Relaxed structures: R-3m SrSn2As2(0001) on Pm-3m RbAu(110)

6 cells of SrSn2As2(0001) on 4 of RbAu(110), with [1-210] along [001]; the film is strained by +4.2% and −4.3% in the plane and +0.5% along its normal. The learned potential PET-MAD placed the film on the substrate, for up to three pairs of terminations. DFT then relaxed up to 6 Å on each side of the interface, with the rest of the substrate held and the rest of the film rigid, and the same atoms of each slab alone.

The interface (24 As, 32 Au, 32 Rb, 24 Sn and 12 Sr atoms), relaxed in r2SCAN+rVV10:
124
Lattice="4.0465 0 0 0 22.8905 0 0 0 51.84" pbc="T T F"
Rb 4.043 2.87 6.783
Rb 4.043 8.593 6.783
Rb 4.043 14.315 6.783
Rb 4.043 20.038 6.783
Au 2.016 0.012 6.965
Au 2.016 5.735 6.965
Au 2.016 11.458 6.965
Au 2.016 17.18 6.965
Au 2.021 2.867 9.636
Au 2.021 8.589 9.636
Au 2.021 14.312 9.636
Au 2.021 20.035 9.636
Rb 4.043 0.004 9.716
Rb 4.043 5.726 9.716
Rb 4.043 11.449 9.716
Rb 4.043 17.171 9.716
Au 2.023 0 12.521
Rb 0 2.861 12.521
Au 2.023 5.723 12.521
Rb 0 8.584 12.521
Au 2.023 11.445 12.521
Rb 0 14.307 12.521
Au 2.023 17.168 12.521
Rb 0 20.029 12.521
Rb 0 0 15.382
Au 2.023 2.861 15.382
Rb 0 5.723 15.382
Au 2.023 8.584 15.382
Rb 0 11.445 15.382
Au 2.023 14.307 15.382
Rb 0 17.168 15.382
Au 2.023 20.029 15.382
Au 2.023 0 18.243
Rb 0 2.861 18.243
Au 2.023 5.723 18.243
Rb 0 8.584 18.243
Au 2.023 11.445 18.243
Rb 0 14.307 18.243
Au 2.023 17.168 18.243
Rb 0 20.029 18.243
Rb 0 0 21.105
Au 2.023 2.861 21.105
Rb 0 5.723 21.105
Au 2.023 8.584 21.105
Rb 0 11.445 21.105
Au 2.023 14.307 21.105
Rb 0 17.168 21.105
Au 2.023 20.029 21.105
Au 2.204 11.439 23.845
Au 1.861 0.003 23.855
Au 2.185 5.711 23.858
Au 1.879 17.156 23.865
Rb 0.169 8.578 23.96
Rb 3.884 20.027 23.968
Rb 4.021 2.859 24.099
Rb 0.042 14.297 24.094
Rb 0.527 5.881 26.683
Rb 0.546 11.336 26.656
Rb 3.599 17.317 26.672
Rb 3.574 22.783 26.653
Au 1.468 20.035 27.146
Au 2.665 8.593 27.163
Au 1.832 2.818 27.321
Au 2.285 14.26 27.322
Sn 1.168 1.016 29.532
Sn 2.978 4.618 29.535
Sn 0.923 8.517 29.464
Sn 2.964 12.464 29.534
Sn 1.155 16.065 29.532
Sn 3.208 19.96 29.455
As 3.143 2.216 30.924
As 0.998 5.968 30.874
As 2.963 9.803 30.897
As 0.989 13.665 30.924
As 3.135 17.414 30.872
As 1.17 21.245 30.89
Sr 3.051 7.332 32.848
Sr 1.083 18.778 32.846
Sr 1.077 3.541 32.913
Sr 0.999 11.124 32.87
Sr 3.057 14.988 32.912
Sr 3.135 22.567 32.868
As 1.055 1.024 34.846
As 3.079 4.84 34.846
As 1.055 8.655 34.846
As 3.079 12.47 34.846
As 1.055 16.285 34.846
As 3.079 20.1 34.846
Sn 3.079 2.274 36.208
Sn 1.056 6.089 36.208
Sn 3.079 9.904 36.208
Sn 1.056 13.719 36.208
Sn 3.079 17.534 36.208
Sn 1.056 21.349 36.208
Sn 1.055 3.61 38.455
Sn 3.078 7.425 38.455
Sn 1.055 11.24 38.455
Sn 3.078 15.055 38.455
Sn 1.055 18.87 38.455
Sn 3.078 22.685 38.455
As 1.056 1.046 39.821
As 3.079 4.861 39.821
As 1.056 8.676 39.821
As 3.079 12.491 39.821
As 1.056 16.306 39.821
As 3.079 20.122 39.821
Sr 3.076 2.378 41.793
Sr 1.053 6.193 41.793
Sr 3.076 10.008 41.793
Sr 1.053 13.823 41.793
Sr 3.076 17.638 41.793
Sr 1.053 21.453 41.793
As 1.056 3.705 43.722
As 3.08 7.52 43.722
As 1.056 11.335 43.722
As 3.08 15.15 43.722
As 1.056 18.965 43.722
As 3.08 22.781 43.722
Sn 1.057 1.181 45.111
Sn 3.081 4.996 45.111
Sn 1.057 8.811 45.111
Sn 3.081 12.626 45.111
Sn 1.057 16.441 45.111
Sn 3.081 20.256 45.111

The strained slab of R-3m SrSn2As2(0001) alone (24 As, 24 Sn and 12 Sr atoms), relaxed in r2SCAN+rVV10:
60
Lattice="4.0465 0 0 0 22.8905 0 0 0 28.8" pbc="T T F"
Sn 1.061 0.919 6.579
Sn 3.084 4.734 6.579
Sn 1.061 8.55 6.579
Sn 3.084 12.365 6.579
Sn 1.061 16.18 6.579
Sn 3.084 19.995 6.579
As 3.085 2.2 7.974
As 1.061 6.015 7.974
As 3.084 9.83 7.974
As 1.061 13.645 7.974
As 3.084 17.46 7.974
As 1.061 21.275 7.974
Sr 1.061 3.531 9.941
Sr 3.085 7.346 9.941
Sr 1.061 11.162 9.941
Sr 3.085 14.977 9.941
Sr 1.061 18.792 9.941
Sr 3.085 22.607 9.941
As 1.061 1.039 11.915
As 3.085 4.854 11.915
As 1.061 8.669 11.915
As 3.085 12.484 11.915
As 1.061 16.299 11.915
As 3.085 20.114 11.915
Sn 3.085 2.288 13.277
Sn 1.062 6.103 13.277
Sn 3.085 9.918 13.277
Sn 1.062 13.733 13.277
Sn 3.085 17.548 13.277
Sn 1.062 21.363 13.277
Sn 1.061 3.624 15.524
Sn 3.084 7.439 15.524
Sn 1.061 11.254 15.524
Sn 3.084 15.069 15.524
Sn 1.061 18.884 15.524
Sn 3.084 22.699 15.524
As 1.062 1.06 16.89
As 3.085 4.876 16.89
As 1.062 8.691 16.89
As 3.085 12.506 16.89
As 1.062 16.321 16.89
As 3.085 20.136 16.89
Sr 3.082 2.392 18.863
Sr 1.059 6.207 18.863
Sr 3.082 10.022 18.863
Sr 1.059 13.838 18.863
Sr 3.082 17.653 18.863
Sr 1.059 21.468 18.863
As 1.062 3.719 20.791
As 3.086 7.535 20.791
As 1.062 11.35 20.791
As 3.086 15.165 20.791
As 1.062 18.98 20.791
As 3.086 22.795 20.791
Sn 1.063 1.195 22.181
Sn 3.087 5.011 22.181
Sn 1.063 8.826 22.181
Sn 3.087 12.641 22.181
Sn 1.063 16.456 22.181
Sn 3.087 20.271 22.181
